Relaxed surfaces of LiSn4 (P-6m2)

Miller indices refer to the conventional cell with roughly a = 3.2 Å, c = 13.4 Å. A slab's termination, or an adsorbate's site, needn't be the most stable one. Unless it was free, the lattice is the bulk crystal's, which may come from another functional.

A (10-10) slab (6 Li and 24 Sn atoms), relaxed in r2SCAN with the first 10 atoms held:
30
Lattice="3.2652 0 0 0 13.5994 0 0 0 29.3613" pbc="T T F"
Sn 0 2.288 12.795
Sn 0 5.287 12.795
Sn 0 8.313 12.795
Sn 0 11.311 12.795
Li 1.633 0 13.738
Sn 1.633 2.288 15.623
Sn 1.633 5.287 15.623
Sn 1.633 8.313 15.623
Sn 1.633 11.311 15.623
Li 0 0 16.566
Li 1.633 0 6.66
Sn 0 2.34 7.123
Sn 0 11.259 7.123
Sn 0 5.274 7.227
Sn 0 8.325 7.227
Sn 1.633 2.241 9.755
Sn 1.633 11.358 9.755
Sn 1.633 5.276 9.927
Sn 1.633 8.324 9.927
Li 0 0 10.864
Sn 0 5.281 18.515
Sn 0 8.319 18.515
Sn 0 2.282 18.605
Sn 0 11.318 18.605
Li 1.633 0 19.341
Sn 1.633 5.262 21.21
Sn 1.633 8.337 21.21
Sn 1.633 2.303 21.328
Sn 1.633 11.297 21.328
Li 0 0 22.119

A (10-10) slab (12 Li and 48 Sn atoms), relaxed in r2SCAN with the first 30 atoms held:
60
Lattice="6.5304 0 0 0 13.5994 0 0 0 31.2464" pbc="T T F"
Sn 0 2.288 11.853
Sn 3.265 2.288 11.853
Sn 0 5.287 11.853
Sn 3.265 5.287 11.853
Sn 0 8.313 11.853
Sn 3.265 8.313 11.853
Sn 0 11.311 11.853
Sn 3.265 11.311 11.853
Li 1.633 0 12.795
Li 4.898 0 12.795
Sn 1.633 2.288 14.681
Sn 4.898 2.288 14.681
Sn 1.633 5.287 14.681
Sn 4.898 5.287 14.681
Sn 1.633 8.313 14.681
Sn 4.898 8.313 14.681
Sn 1.633 11.311 14.681
Sn 4.898 11.311 14.681
Li 0 0 15.623
Li 3.265 0 15.623
Sn 0 2.288 17.508
Sn 3.265 2.288 17.508
Sn 0 5.287 17.508
Sn 3.265 5.287 17.508
Sn 0 8.313 17.508
Sn 3.265 8.313 17.508
Sn 0 11.311 17.508
Sn 3.265 11.311 17.508
Li 1.633 0 18.451
Li 4.898 0 18.451
Li 1.633 0 7.52
Sn 1.633 2.313 9.126
Sn 4.898 2.293 9.083
Sn 1.633 5.25 9.14
Sn 1.633 8.349 9.14
Sn 1.633 11.287 9.126
Sn 4.898 11.307 9.083
Sn 4.898 5.264 9.161
Sn 4.898 8.335 9.161
Li 3.297 0 10
Li 6.499 0 10
Sn 4.898 2.294 20.43
Sn 1.633 5.286 20.358
Sn 4.898 5.285 20.389
Sn 1.633 8.314 20.358
Sn 4.898 8.315 20.389
Sn 4.898 11.305 20.43
Sn 1.633 2.289 20.507
Sn 1.633 11.31 20.507
Li 3.292 0 21.254
Li 6.503 0 21.254
Sn 0.025 5.266 23.058
Sn 3.24 5.266 23.058
Sn 0.025 8.333 23.058
Sn 3.24 8.333 23.058
Sn 3.359 2.291 23.192
Sn 6.437 2.291 23.192
Sn 3.359 11.308 23.192
Sn 6.437 11.308 23.192
Li 1.633 0 24.018

A (20-21) slab (8 Li and 32 Sn atoms), relaxed in r2SCAN with the first 15 atoms held:
40
Lattice="3.2652 0 0 1.6326 27.3455 0 0 0 25.057" pbc="T T F"
Sn 1.633 7.976 10.576
Li 1.633 26.956 10.653
Sn 1.633 10.958 10.886
Sn 1.633 15.51 11.359
Sn 1.633 18.492 11.669
Sn 1.633 21.502 11.982
Li 3.265 13.137 12.06
Sn 1.633 24.485 12.292
Sn 3.265 1.691 12.765
Sn 3.265 4.673 13.075
Sn 3.265 7.684 13.388
Li 3.265 26.663 13.466
Sn 3.265 10.666 13.698
Sn 3.265 15.218 14.171
Sn 3.265 18.2 14.481
Sn 3.271 2.124 7.192
Sn 3.272 5.104 7.496
Sn 3.267 8.178 7.895
Li 3.272 27.122 7.858
Sn 3.272 11.101 8.187
Li 1.639 13.439 8.718
Sn 3.271 15.843 8.692
Sn 3.269 18.769 8.999
Sn 3.264 21.815 9.31
Sn 3.266 24.773 9.543
Sn 1.634 1.992 9.851
Sn 1.637 4.967 10.211
Li 1.632 12.871 14.718
Sn 3.262 21.243 14.823
Sn 3.263 24.242 15.307
Sn 1.63 1.459 15.521
Sn 1.633 4.401 15.731
Sn 1.631 7.445 16.064
Sn 1.626 10.385 16.418
Li 1.63 26.517 16.354
Sn 1.625 14.973 16.896
Sn 1.632 17.924 17.158
Li 3.259 12.597 17.456
Sn 1.626 20.964 17.48
Sn 1.627 23.901 17.972

A (10-11) slab (6 Li and 24 Sn atoms), relaxed in r2SCAN with the first 12 atoms held:
30
Lattice="3.2652 0 0 1.6326 13.8903 0 0 0 29.9594" pbc="T T F"
Sn 1.633 10.499 11.745
Sn 3.265 1.089 12.677
Li 3.265 12.547 13.134
Sn 3.265 4.025 13.287
Sn 3.265 6.988 13.904
Sn 3.265 9.923 14.514
Sn 1.633 0.513 15.446
Li 1.633 11.971 15.903
Sn 1.633 3.449 16.056
Sn 1.633 6.412 16.672
Sn 1.633 9.347 17.282
Sn 1.633 13.828 18.214
Sn 3.267 2.13 7.233
Li 3.268 13.617 7.627
Sn 3.266 5.04 7.845
Sn 3.266 8.121 8.408
Sn 3.263 11.049 9.005
Sn 1.635 1.69 9.877
Li 1.634 13.143 10.372
Sn 1.633 4.609 10.516
Sn 1.635 7.585 11.043
Li 3.265 11.342 18.676
Sn 3.264 2.859 18.894
Sn 3.27 5.858 19.426
Sn 3.269 8.779 20.204
Sn 3.265 13.296 20.93
Sn 1.634 2.311 21.526
Li 1.634 10.918 21.526
Sn 1.637 5.311 22.047
Sn 1.636 8.16 22.837

A (11-20) slab (7 Li and 28 Sn atoms), relaxed in r2SCAN:
35
Lattice="5.6555 0 0 0 13.5994 0 0 0 24.0756" pbc="T T F"
Li 1.797 0 6.988
Sn 0.009 2.354 7.219
Sn 0.009 11.246 7.219
Sn 0.015 5.3 7.452
Sn 0.015 8.299 7.452
Sn 2.795 2.323 8.602
Sn 2.795 11.276 8.602
Li 4.572 0 8.66
Sn 2.853 5.285 8.752
Sn 2.853 8.315 8.752
Sn 0.02 2.291 10.249
Sn 0.02 11.309 10.249
Li 1.953 0 10.373
Sn 0.008 5.297 10.468
Sn 0.008 8.303 10.468
Li 4.821 0 12.038
Sn 2.833 2.257 12.038
Sn 2.841 5.26 12.038
Sn 2.841 8.34 12.038
Sn 2.833 11.342 12.038
Sn 0.008 5.297 13.607
Sn 0.008 8.303 13.607
Li 1.953 0 13.702
Sn 0.02 2.291 13.827
Sn 0.02 11.309 13.827
Sn 2.853 5.285 15.324
Sn 2.853 8.315 15.324
Li 4.572 0 15.416
Sn 2.795 2.323 15.473
Sn 2.795 11.276 15.473
Sn 0.015 5.3 16.624
Sn 0.015 8.299 16.624
Sn 0.009 2.354 16.857
Sn 0.009 11.246 16.857
Li 1.797 0 17.088
